Relaxed point defects in SiO2 (Immm)

Each is one defect in a periodic cell, named by the atoms that it adds and removes. Nearby atoms may have rearranged, and its site needn't be the most stable one. Unless it was free, the lattice is the bulk crystal's, which may come from another functional.

One interstitial H atom (HO36Si18, net moment 1 μB), relaxed in r2SCAN with the lattice free:
55
Lattice="-7.444 -0.0062 0 -3.7161 7.0602 9.4271 -14.8762 14.1143 0" pbc="T T T"
H -5.698 0.087 0.006
O -7.371 3.035 0.006
O -14.751 11.198 0.006
Si -7.488 2.875 1.591
Si -14.888 11.311 1.594
O -15.117 12.849 2.01
O -22.613 15.442 1.965
O -8.72 3.785 2.105
O -16.139 10.416 2.075
O -6.107 3.356 2.265
O -13.528 10.785 2.277
O -11.138 9.918 2.818
Si -14.908 14.168 2.898
O -3.705 3.859 3.095
O -5.569 5.752 3.204
O -13.238 8.347 3.219
Si -12.679 9.862 3.273
Si -9.599 9.869 3.281
Si -9.603 4.192 3.385
Si -5.262 4.173 3.354
O -20.853 14.206 3.515
O -9.189 8.349 3.608
O -9.466 5.769 3.678
Si -5.878 7.03 4.14
O -15.955 14.175 4.119
Si -8.925 7.042 4.504
O -16.828 10.788 4.586
O -18.507 13.951 4.641
O -23.951 17.455 4.649
O -7.347 6.897 4.798
O -12.791 10.401 4.791
O -5.668 3.734 4.853
Si -20.085 14.096 4.935
O -12.239 7.115 5.321
Si -17.038 14.084 5.299
O -13.182 12.829 5.761
O -20.349 15.403 5.832
O -9.693 7.152 5.924
Si -16.422 11.227 6.086
Si -13.319 11.252 6.054
O -16.729 12.806 6.235
O -16.954 15.408 6.22
Si -20.759 16.923 6.159
Si -16.395 16.923 6.166
O -14.865 10.913 6.344
Si -11.191 7.108 6.541
O -22.298 16.972 6.621
O -9.823 10.416 7.174
O -17.244 17.846 7.162
O -12.436 10.845 7.334
O -3.957 5.795 7.429
O -19.855 17.476 7.364
O -11.453 8.388 7.474
Si -11.204 9.936 7.848
Si -18.605 18.372 7.845

One interstitial N atom (NO72Si36, net moment 1 μB), relaxed in r2SCAN with the lattice free:
109
Lattice="3.7501 -7.0355 9.3871 -3.7434 -7.0509 -9.4013 14.9354 -14.0935 0.0089" pbc="T T T"
O 11.532 -19.745 -7.152
O 9.975 -17.636 -6.939
O 2.455 -10.401 -6.929
O -0.054 -11.026 -6.561
Si 11.193 -21.162 -6.476
O 7.433 -17.257 -6.521
Si 5.88 -17.032 -6.159
O 5.504 -15.459 -6.213
O 1.807 -12.806 -6.063
Si 8.91 -16.93 -5.977
Si 1.442 -11.236 -6.011
O 5.917 -12.902 -5.889
O 9.832 -21.03 -5.618
O 12.421 -21.588 -5.519
Si 5.329 -14.227 -5.19
Si 2.223 -14.108 -5.21
O 3.78 -14.024 -4.812
O 5.579 -17.584 -4.678
O 13.014 -17.614 -4.719
O -0.05 -7.058 -4.746
O 9.048 -17.467 -4.467
O 1.513 -10.729 -4.479
Si 1.502 -7.049 -4.31
Si -1.579 -7.189 -4.248
O 6.141 -14.549 -3.833
O 8.677 -13.812 -3.849
O 11.271 -15.218 -3.72
O 12.89 -19.937 -3.499
Si 5.185 -9.816 -3.352
O 1.844 -8.333 -3.402
O 1.826 -5.738 -3.429
O 9.197 -19.838 -3.341
Si 12.661 -18.35 -3.329
Si 12.775 -24.068 -3.243
O 13.221 -22.514 -3.203
Si 9.55 -18.274 -3.163
Si 2.087 -9.911 -3.208
O 3.659 -10.206 -3.026
O 11.128 -18.101 -2.936
Si 7.393 -14.11 -2.913
O 13.611 -24.87 -2.136
O 13.606 -17.806 -2.146
O 6.145 -17.4 -2.104
O 7.029 -12.756 -2.129
O 6.125 -10.283 -2.132
O 8.773 -17.704 -1.876
O 7.701 -15.288 -1.866
O 0.27 -12.844 -1.857
O 1.3 -10.411 -1.899
Si 7.381 -11.228 -1.76
Si -0.061 -2.788 -1.791
Si 7.493 -16.83 -1.432
Si 0.029 -11.3 -1.448
O 7.68 -11.119 -0.193
O 0.202 -2.821 -0.214
O 14.803 -25.271 0.147
O 7.339 -16.926 0.158
Si 14.935 -16.78 1.375
Si 7.468 -11.316 1.38
Si 15.03 -25.275 1.729
Si 7.548 -16.911 1.741
O 7.31 -12.887 1.726
O 13.626 -17.629 1.795
O 14.75 -15.228 1.781
O 6.145 -10.501 1.821
O 8.796 -17.859 2.133
O 8.763 -10.753 2.14
O 1.381 -10.273 2.085
O 1.308 -3.27 2.097
O 7.856 -15.411 2.235
O 11.302 -17.996 2.915
Si 7.499 -13.987 2.885
O 3.837 -10.217 3.005
Si 12.885 -18.209 3.094
Si 5.413 -9.929 3.134
O 1.64 -5.643 3.153
Si 2.124 -4.09 3.2
O 13.244 -19.78 3.251
Si 9.782 -18.342 3.308
Si 2.312 -9.815 3.316
O 5.681 -8.345 3.268
O 12.868 -22.362 3.396
O 2.237 -8.208 3.485
O 6.127 -14.107 3.726
O 8.716 -13.547 3.854
Si 13.319 -21.057 4.22
Si 16.608 -20.969 4.197
O 13.429 -17.413 4.389
O 6.024 -10.693 4.418
N 14.977 -21.296 4.749
O 9.405 -17.596 4.685
O 16.794 -17.604 4.685
O 11.142 -14.158 4.68
Si 12.691 -14.071 5.128
Si 9.615 -13.926 5.143
O 2.584 -6.467 5.451
O 5.132 -7.141 5.567
O 9.035 -15.255 5.844
Si 13.466 -16.94 5.933
Si 6.016 -11.22 5.945
O 13.084 -15.374 5.994
O 9.54 -12.703 6.193
Si 9.065 -11.155 6.184
Si 3.786 -6.93 6.431
O 14.951 -17.165 6.51
O 7.498 -11.059 6.549
O 12.434 -17.8 6.805
O 5.001 -10.358 6.833
O 3.393 -8.311 7.139

One interstitial F atom (FO72Si36, net moment 1 μB), relaxed in r2SCAN with the lattice free:
109
Lattice="3.7054 -7.0428 9.361 -3.7576 -7.1036 -9.3855 14.8346 -14.0911 -0.0089" pbc="T T T"
O 10.959 -20.006 -7.651
Si 11.04 -21.087 -6.463
O 0.04 -10.962 -6.376
O 7.481 -17.289 -6.272
Si 1.624 -11.217 -6.277
Si 9.072 -17.062 -6.163
O 1.954 -12.792 -6.189
O 5.409 -12.723 -6.186
Si 5.936 -16.913 -6.029
O 5.807 -15.31 -5.913
O 12.161 -20.615 -5.387
Si 2.173 -14.058 -5.214
Si 5.267 -13.978 -5.184
O 2.216 -10.466 -4.975
O 9.649 -17.909 -4.912
O 3.72 -14.167 -4.765
O -0.151 -7.036 -4.717
O 5.571 -10.591 -4.637
O -1.818 -3.556 -4.588
Si 1.42 -7.03 -4.325
Si -1.681 -7.038 -4.22
O 1.292 -13.882 -3.875
O 6.15 -13.678 -3.868
O 12.678 -22.587 -3.764
O 8.778 -14.119 -3.845
Si 2.201 -9.912 -3.461
O 1.781 -8.353 -3.48
Si 12.499 -24.139 -3.386
O 9.059 -20.021 -3.423
Si 9.621 -18.515 -3.413
O 1.779 -5.757 -3.417
Si 12.32 -17.463 -3.157
F 11.525 -16.082 -3.195
Si 5.247 -9.99 -3.177
O 13.232 -20.077 -2.965
Si 7.432 -14.053 -2.959
O 11.151 -18.545 -2.87
O 3.674 -10.091 -2.851
O 1.178 -10.743 -2.554
O 8.704 -17.604 -2.468
O 7.164 -15.486 -2.287
O 6.094 -17.886 -2.152
O 13.44 -24.531 -2.143
O -0.319 -12.847 -2.086
O 13.391 -17.372 -1.976
O 6.023 -10.821 -2.047
O 8.64 -10.493 -1.942
O 1.184 -3.718 -1.878
Si 7.386 -16.993 -1.777
O 7.595 -12.929 -1.819
Si -0.086 -11.295 -1.73
Si 7.396 -11.378 -1.419
Si -0.021 -2.743 -1.429
O 7.603 -17 -0.195
O 0.187 -11.146 -0.16
O 14.746 -16.8 0.159
O 7.315 -11.251 0.172
Si 14.822 -25.467 1.404
Si 7.368 -16.82 1.374
Si 14.918 -16.896 1.743
O 7.216 -15.248 1.717
O 6.028 -17.626 1.783
Si 7.524 -11.238 1.753
O 13.496 -24.667 1.871
O 8.811 -10.333 2.115
O 1.354 -3.729 2.105
O 8.638 -17.399 2.166
O 1.293 -10.848 2.191
O 15.196 -15.425 2.342
O 7.78 -12.738 2.282
O 13.586 -17.521 2.398
O 6.202 -10.645 2.453
O 11.063 -18.005 2.821
Si 7.344 -14.157 2.891
O 3.687 -10.146 2.918
O 12.805 -19.949 3.18
Si 9.517 -18.199 3.233
O 1.639 -8.481 3.222
O 2.213 -5.944 3.227
Si 12.556 -18.356 3.303
Si 2.123 -10.019 3.28
Si 2.285 -4.335 3.264
O 13.122 -22.542 3.365
Si 5.191 -9.859 3.415
O 5.49 -8.274 3.356
O 13.362 -14.086 3.645
O 5.919 -14.018 3.636
O 8.456 -14.633 3.96
Si 16.412 -21.229 4.1
Si 13.326 -21.146 4.141
O 14.883 -20.881 4.47
O 10.96 -14.168 4.574
O 16.631 -17.935 4.715
O 9.157 -10.511 4.709
O 12.714 -17.956 4.86
O 5.355 -10.349 4.941
Si 12.511 -14.181 5.006
Si 9.465 -14.273 5.167
O 2.464 -7.336 5.443
O 12.883 -15.508 5.831
O 9.045 -12.888 5.868
Si 13.168 -17.065 6.124
Si 8.853 -11.301 6.084
O 9.408 -15.478 6.241
Si 5.767 -11.237 6.222
O 14.731 -17.29 6.421
Si 3.729 -7.042 6.399
O 7.334 -11.024 6.543
O 3.964 -8.303 7.364

One interstitial C atom (CO72Si36), relaxed in r2SCAN with the lattice free:
109
Lattice="3.7419 -7.1372 9.4605 -3.7446 -7.0038 -9.3592 14.8837 -14.1377 0.1356" pbc="T T T"
O 11.521 -19.848 -7.092
O 9.898 -17.849 -6.654
O 2.499 -10.45 -6.691
Si 11.172 -21.247 -6.382
O 7.387 -17.21 -6.377
O -0.026 -11.043 -6.432
O 5.382 -15.485 -6.152
Si 5.811 -17.047 -6.084
O 1.808 -12.863 -5.881
Si 8.871 -16.944 -5.82
O 5.716 -12.908 -5.767
Si 1.446 -11.291 -5.83
O 12.31 -21.589 -5.289
Si 5.238 -14.282 -5.083
Si 2.157 -14.184 -5.025
O -0.096 -6.993 -4.697
O 12.982 -17.756 -4.579
O 3.71 -14.162 -4.583
O 1.463 -10.81 -4.288
Si 1.457 -7.066 -4.258
O 8.936 -17.328 -4.246
Si -1.608 -7.171 -4.165
O 8.728 -13.85 -3.862
O 6.18 -14.625 -3.809
O 9.195 -19.84 -3.443
O 1.836 -5.762 -3.387
O 1.723 -8.357 -3.334
O 12.796 -19.997 -3.226
Si 12.588 -18.402 -3.157
Si 5.131 -9.766 -3.248
Si 9.476 -18.304 -3.071
Si 2.026 -9.915 -3.065
Si 12.733 -24.111 -3.027
O 13.206 -22.566 -3.024
Si 7.411 -14.031 -2.942
O 3.609 -10.148 -2.896
O 11.048 -18.073 -2.833
O 6.975 -12.599 -2.351
O 13.498 -17.778 -1.992
O 6.099 -17.408 -2.039
O 6.078 -10.177 -2.011
O 13.546 -24.905 -1.901
O 8.688 -17.922 -1.718
O 0.244 -12.84 -1.724
Si 7.324 -11.161 -1.707
O 1.272 -10.399 -1.726
Si -0.058 -2.822 -1.719
C 7.87 -15.181 -1.485
Si -0.007 -11.3 -1.311
Si 7.434 -17.026 -1.218
O 8.587 -14.658 -0.637
O 0.236 -3.06 -0.165
O 7.558 -11.296 -0.135
O 14.654 -25.336 0.408
O 7.192 -17.272 0.352
Si 14.925 -16.983 1.545
Si 7.417 -11.418 1.452
Si 7.499 -17.062 1.915
O 14.889 -15.402 1.865
O 7.197 -12.962 1.865
O 6.135 -10.54 1.897
Si 14.938 -25.457 1.976
O 13.54 -17.676 2.006
O 8.757 -10.856 2.15
O 7.731 -15.509 2.25
O 1.316 -10.382 2.207
O 1.289 -3.521 2.164
O 8.816 -17.907 2.306
Si 7.417 -14.109 2.968
O 3.798 -10.342 3.048
O 11.258 -18.218 3.161
Si 5.368 -10.034 3.213
O 13.272 -19.932 3.322
Si 12.851 -18.373 3.282
O 1.808 -5.814 3.32
Si 2.162 -4.238 3.295
Si 2.283 -9.958 3.42
O 5.606 -8.453 3.396
O 12.982 -22.517 3.488
Si 9.713 -18.464 3.518
O 13.472 -14.158 3.696
O 2.196 -8.371 3.673
O 6.078 -14.273 3.857
O 8.661 -13.689 3.912
Si 13.415 -21.198 4.308
Si 16.497 -21.172 4.489
O 5.967 -10.842 4.479
O 13.381 -17.645 4.619
O 11.082 -14.298 4.732
O 9.223 -10.598 4.749
O 14.932 -21.353 4.833
O 9.341 -17.689 4.883
O 16.738 -17.74 4.876
Si 12.651 -14.179 5.084
Si 9.565 -14.025 5.205
O 5.013 -7.257 5.673
O 2.417 -6.72 5.718
O 13.106 -15.424 5.999
O 8.969 -15.313 5.965
Si 5.975 -11.338 6.016
Si 13.438 -17 6.096
O 9.526 -12.761 6.211
Si 9.015 -11.225 6.215
O 7.456 -11.142 6.615
Si 3.722 -7.048 6.617
O 14.913 -17.207 6.695
O 4.94 -10.472 6.877
O 12.399 -17.716 7.077
O 3.462 -8.391 7.46

One interstitial Al atom (AlO72Si36, net moment 1 μB), relaxed in r2SCAN with the lattice free:
109
Lattice="3.7526 -7.0458 9.3846 -3.7493 -7.0429 -9.3837 14.8902 -14.0921 0.0472" pbc="T T T"
O 11.558 -19.823 -7.135
O 9.925 -17.807 -6.778
O 2.51 -10.392 -6.802
O 7.425 -17.124 -6.506
O -0.005 -10.999 -6.51
Si 11.173 -21.208 -6.421
O 5.388 -15.46 -6.187
Si 5.859 -17.008 -6.149
O 1.832 -12.815 -6
Si 8.904 -16.931 -5.91
O 5.872 -12.9 -5.857
Si 1.474 -11.244 -5.93
O 9.811 -21.019 -5.58
O 12.386 -21.63 -5.44
Si 5.306 -14.23 -5.147
Si 2.229 -14.107 -5.121
O 5.593 -17.609 -4.68
O 3.778 -14.013 -4.677
O -1.846 -10.551 -4.685
O -0.058 -6.981 -4.691
O 8.917 -17.412 -4.369
O 1.517 -10.781 -4.384
Si 1.498 -7.071 -4.263
Si -1.582 -7.185 -4.21
O 6.207 -14.6 -3.858
O 8.78 -13.976 -3.768
O 12.767 -19.947 -3.427
O 1.908 -5.775 -3.397
O 9.212 -19.817 -3.305
Si 12.617 -18.347 -3.275
Si 5.166 -9.817 -3.307
O 1.76 -8.365 -3.348
Si 12.759 -24.057 -3.167
O 13.216 -22.503 -3.116
Si 9.502 -18.246 -3.112
Si 2.065 -9.929 -3.125
O 11.083 -17.982 -2.975
Si 7.432 -14.164 -2.899
O 3.643 -10.167 -2.932
O 7.056 -12.772 -2.192
O 13.57 -24.867 -2.05
O 6.13 -17.395 -2.094
O 6.123 -10.314 -2.113
O 13.532 -17.847 -2.042
O 8.755 -17.711 -1.794
O 7.666 -15.295 -1.78
O 0.224 -12.876 -1.787
Si 7.383 -11.257 -1.759
O 1.302 -10.454 -1.812
Si -0.068 -2.83 -1.765
Si 7.457 -16.845 -1.373
Si 0.012 -11.325 -1.383
O 7.675 -11.199 -0.189
O 0.231 -2.88 -0.195
Al 13.209 -20.438 -0.013
O 14.712 -25.289 0.247
O 7.262 -16.974 0.21
Si 14.922 -16.852 1.435
Si 7.474 -11.328 1.394
Si 14.988 -25.351 1.819
O 13.62 -17.732 1.837
Si 7.556 -16.919 1.78
O 7.26 -12.877 1.797
O 6.181 -10.455 1.814
O 14.705 -15.307 1.851
O 8.829 -17.848 2.131
O 8.798 -10.778 2.12
O 1.354 -10.32 2.148
O 1.351 -3.309 2.118
O 7.867 -15.401 2.214
Si 7.477 -14.011 2.918
O 3.841 -10.153 2.936
O 11.291 -17.983 3.023
Si 5.421 -9.923 3.128
Si 12.867 -18.25 3.166
O 1.736 -5.66 3.191
Si 2.181 -4.106 3.23
O 13.161 -19.827 3.34
Si 9.758 -18.351 3.344
Si 2.321 -9.817 3.33
O 5.731 -8.359 3.342
O 13.067 -22.415 3.411
O 2.166 -8.228 3.532
O 6.117 -14.202 3.765
O 8.69 -13.573 3.891
Si 13.43 -21.108 4.283
Si 16.511 -20.978 4.279
O 13.467 -17.426 4.419
O 5.967 -10.77 4.391
O 14.976 -21.163 4.738
O 9.315 -17.612 4.707
O 11.129 -14.116 4.711
O 1.955 -10.577 4.706
Si 12.68 -14.058 5.151
Si 9.596 -13.929 5.179
O 2.515 -6.53 5.528
O 5.093 -7.15 5.606
O 9.059 -15.27 5.888
Si 6.01 -11.248 5.933
Si 13.465 -16.932 5.959
O 13.057 -15.373 6.006
O 9.489 -12.706 6.225
Si 9.052 -11.148 6.175
O 7.485 -10.994 6.52
Si 3.747 -6.965 6.477
O 14.94 -17.135 6.562
O 12.436 -17.804 6.82
O 4.961 -10.409 6.805
O 3.374 -8.36 7.181

One interstitial Fe atom (FeO72Si36, net moment 4 μB), relaxed in r2SCAN with the lattice free:
109
Lattice="3.7398 -7.0725 9.4615 -3.7252 -7.0188 -9.4273 14.9139 -14.1067 0.0464" pbc="T T T"
O 11.563 -19.816 -7.297
O 9.865 -17.8 -7.254
O 2.341 -10.498 -7.191
O -0.055 -11.222 -6.493
Si 11.173 -21.102 -6.42
O 7.467 -17.305 -6.38
Si 9.023 -16.995 -6.161
Si 5.927 -16.952 -6.054
O 1.975 -12.83 -6.051
Si 1.496 -11.293 -6.086
O 5.426 -12.815 -5.998
O 5.824 -15.377 -5.751
O 9.775 -20.797 -5.662
O 12.336 -21.394 -5.346
Si 5.237 -14.073 -5.011
O 12.938 -17.653 -4.703
O 9.49 -17.374 -4.672
O -1.768 -10.485 -4.652
O -0.046 -7.21 -4.747
O 3.68 -14.271 -4.647
O 1.708 -10.639 -4.629
Si 1.509 -6.976 -4.394
Si -1.55 -7.148 -4.159
O 8.587 -14.517 -3.958
O 6.049 -13.835 -3.635
O 2.118 -8.239 -3.603
O 1.669 -5.675 -3.456
O 9.012 -19.646 -3.413
O 13.145 -19.874 -3.319
Si 12.715 -18.325 -3.253
Si 9.618 -18.159 -3.262
Si 2.167 -9.823 -3.316
Si 5.236 -9.998 -3.22
Si 12.729 -24.038 -3.149
O 13.121 -22.473 -3.085
Si 7.461 -14.065 -2.885
O 3.673 -10.226 -2.914
O 11.164 -18.213 -2.846
O 6.181 -17.54 -2.263
O 0.381 -12.685 -2.153
O 7.917 -12.693 -2.189
O 13.576 -17.563 -2.139
O 8.81 -17.375 -2.12
O 6.073 -10.806 -2.111
O 1.182 -10.184 -2.102
O 13.508 -24.852 -2.005
O 7.324 -15.224 -1.78
Si 0.06 -11.215 -1.573
Si 7.548 -11.229 -1.616
Si -0.03 -2.737 -1.583
Si 7.417 -16.817 -1.531
O 7.347 -17.107 0.039
O 14.912 -17.038 0.049
O 0.106 -11.262 0.019
O 7.578 -11.258 -0.023
Fe 13.13 -21.735 1.02
Si 7.399 -16.912 1.627
Si 14.86 -16.912 1.641
Si 7.568 -11.278 1.573
Si 15.036 -25.384 1.656
O 14.729 -15.358 2.048
O 7.426 -15.34 1.973
O 7.851 -12.775 2.093
O 6.127 -10.776 2.094
O 1.298 -10.315 2.144
O 8.736 -10.301 2.107
O 13.582 -17.723 2.195
O 8.724 -17.63 2.195
O 1.3 -3.418 2.217
O 11.141 -18.206 2.965
Si 7.485 -14.075 2.958
O 3.759 -10.243 3.026
O 13.054 -22.441 3.123
O 5.676 -8.406 3.141
Si 5.332 -9.983 3.242
Si 9.586 -18.333 3.35
Si 12.686 -18.314 3.383
Si 2.234 -9.864 3.367
Si 2.119 -4.198 3.353
O 1.569 -5.713 3.467
O 13.068 -19.864 3.634
O 2.116 -8.269 3.565
O 6.055 -13.847 3.68
O 8.621 -14.328 4.072
Si 5.907 -7.19 4.178
Si 13.335 -21.298 4.29
Si 16.401 -21.14 4.43
O 9.163 -10.796 4.643
O 12.939 -17.482 4.742
O 5.783 -10.496 4.701
O 14.853 -21.437 4.801
O 9.322 -17.607 4.762
O 11.133 -14.293 4.768
Si 12.671 -13.977 5.135
Si 9.619 -14.249 5.33
O 4.865 -7.333 5.395
O 2.299 -6.825 5.763
O 13.314 -15.189 5.984
Si 13.377 -16.794 6.135
Si 5.911 -11.22 6.134
O 9.381 -12.906 6.185
Si 8.982 -11.346 6.151
O 9.358 -15.503 6.311
O 14.876 -17.234 6.512
Si 3.731 -7.016 6.496
O 7.45 -11.171 6.603
O 5.038 -10.456 7.239
O 12.38 -17.248 7.309
O 3.655 -8.233 7.541
